Relaxed structures: I41md NbP(001) on Fd-3m Si(100)

5 cells of NbP(001) on 4 of Si(100), with [120] along [011]; the film is strained by +3.0% and +3.0% in the plane and −2.6% along its normal. The learned potential PET-MAD placed the film on the substrate, for up to three pairs of terminations. DFT then relaxed up to 6 Å on each side of the interface, with the rest of the substrate held and the rest of the film rigid, and the same atoms of each slab alone.

The interface (8 H, 25 Nb, 25 P and 68 Si atoms), relaxed in r2SCAN+rVV10:
126
Lattice="7.6806 0 0 0 7.6806 0 0 0 50.4" pbc="T T F"
H 1.923 1.66 6.99
H 5.763 1.66 6.99
H 1.923 5.5 6.99
H 5.763 5.5 6.99
H 1.915 3.691 8.14
H 5.755 3.691 8.14
H 1.915 7.531 8.14
H 5.755 7.531 8.14
Si 1.92 2.223 8.364
Si 5.76 2.223 8.364
Si 1.92 6.063 8.364
Si 5.76 6.063 8.364
Si 3.839 1.895 9.655
Si 7.679 1.895 9.655
Si 3.839 5.736 9.655
Si 7.679 5.736 9.655
Si 0 3.818 11.012
Si 3.841 3.818 11.012
Si 0 7.658 11.012
Si 3.841 7.658 11.012
Si 1.92 0.002 12.368
Si 5.76 0.002 12.368
Si 1.92 3.842 12.368
Si 5.76 3.842 12.368
Si 1.92 1.92 13.722
Si 5.76 1.92 13.722
Si 1.92 5.76 13.722
Si 5.76 5.76 13.722
Si 0 1.92 15.08
Si 3.84 1.92 15.08
Si 0 5.76 15.08
Si 3.84 5.76 15.08
Si 0 0 16.438
Si 3.84 0 16.438
Si 0 3.84 16.438
Si 3.84 3.84 16.438
Si 1.92 0 17.796
Si 5.76 0 17.796
Si 1.92 3.84 17.796
Si 5.76 3.84 17.796
Si 1.92 1.92 19.153
Si 5.76 1.92 19.153
Si 1.92 5.76 19.153
Si 5.76 5.76 19.153
Si 0 1.92 20.511
Si 3.84 1.92 20.511
Si 0 5.76 20.511
Si 3.84 5.76 20.511
Si 0 0 21.869
Si 3.84 0 21.869
Si 0 3.84 21.869
Si 3.84 3.84 21.869
Si 1.92 0 23.227
Si 5.76 0 23.227
Si 1.92 3.84 23.227
Si 5.76 3.84 23.227
Si 1.92 1.92 24.584
Si 5.76 1.92 24.584
Si 1.92 5.76 24.584
Si 5.76 5.76 24.584
Si 7.652 1.816 25.948
Si 3.866 5.823 25.888
Si 3.85 1.907 25.976
Si 7.664 5.766 25.967
Si 7.562 3.772 27.201
Si 3.964 3.933 27.207
Si 3.819 7.643 27.365
Si 0.051 7.63 27.458
Si 1.912 3.886 28.259
Si 5.783 3.923 28.849
Si 5.757 7.606 28.781
Si 1.996 7.614 28.919
Si 4.858 1.903 29.613
Si 2.496 2.167 29.65
Si 1.159 5.428 29.747
Si 4.837 5.801 30.134
Nb 2.648 6.377 31.543
Nb 5.63 0.202 31.565
Nb 4.096 3.3 31.634
Nb 7.105 4.853 31.568
Nb 1.043 1.721 31.696
P 6.439 2.541 32.383
P 1.767 4.078 32.414
P 0.243 7.123 32.404
P 3.353 0.975 32.466
P 4.86 5.609 32.545
Nb 1.798 0.204 34.322
Nb 4.891 1.759 34.304
Nb 0.266 3.295 34.311
Nb 6.431 6.373 34.327
Nb 3.32 4.822 34.353
P 7.185 0.996 35.226
P 2.569 2.511 35.233
P 5.644 4.058 35.236
P 1.032 5.589 35.237
P 4.117 7.134 35.239
Nb 3.34 0.986 37.114
Nb 6.413 2.522 37.114
Nb 1.804 4.058 37.114
Nb 4.877 5.594 37.114
Nb 0.268 7.13 37.114
P 5.646 0.217 38.008
P 1.037 1.753 38.008
P 4.11 3.289 38.008
P 7.182 4.825 38.008
P 2.574 6.362 38.008
Nb 7.185 0.983 39.873
Nb 2.576 2.519 39.873
Nb 5.649 4.055 39.873
Nb 1.04 5.591 39.873
Nb 4.112 7.127 39.873
P 1.809 0.214 40.794
P 4.882 1.75 40.794
P 0.273 3.286 40.794
P 3.345 4.822 40.794
P 6.418 6.358 40.794
Nb 5.653 0.215 42.719
Nb 1.045 1.751 42.719
Nb 4.117 3.287 42.719
Nb 7.189 4.823 42.719
Nb 2.581 6.359 42.719
P 3.348 0.98 43.536
P 6.42 2.516 43.536
P 1.811 4.052 43.536
P 4.884 5.588 43.536
P 0.275 7.124 43.536

The strained slab of I41md NbP(001) alone (25 Nb and 25 P atoms), relaxed in r2SCAN+rVV10:
50
Lattice="7.6806 0 0 0 7.6806 0 0 0 25.6" pbc="T T F"
Nb 5.621 0.171 6.918
Nb 1.013 1.707 6.918
Nb 4.085 3.244 6.918
Nb 7.157 4.78 6.918
Nb 2.549 6.316 6.918
P 3.317 0.939 7.385
P 6.389 2.475 7.384
P 1.781 4.012 7.385
P 4.853 5.548 7.386
P 0.245 7.083 7.385
Nb 1.782 0.166 9.389
Nb 4.854 1.702 9.388
Nb 0.246 3.239 9.388
Nb 3.318 4.775 9.388
Nb 6.39 6.311 9.389
P 7.158 0.935 10.321
P 2.55 2.471 10.321
P 5.622 4.007 10.321
P 1.014 5.543 10.321
P 4.086 7.079 10.321
Nb 3.318 0.935 12.208
Nb 6.391 2.471 12.208
Nb 1.782 4.007 12.208
Nb 4.854 5.543 12.208
Nb 0.246 7.079 12.208
P 5.624 0.166 13.102
P 1.015 1.702 13.102
P 4.088 3.239 13.102
P 7.16 4.775 13.102
P 2.551 6.311 13.102
Nb 7.163 0.932 14.967
Nb 2.554 2.468 14.967
Nb 5.626 4.004 14.967
Nb 1.018 5.54 14.967
Nb 4.09 7.076 14.967
P 1.787 0.163 15.888
P 4.86 1.699 15.888
P 0.251 3.235 15.888
P 3.323 4.771 15.888
P 6.396 6.308 15.888
Nb 5.631 0.164 17.813
Nb 1.023 1.7 17.813
Nb 4.095 3.236 17.813
Nb 7.167 4.772 17.813
Nb 2.559 6.308 17.813
P 3.325 0.929 18.63
P 6.398 2.465 18.63
P 1.789 4.001 18.63
P 4.862 5.537 18.63
P 0.253 7.074 18.63
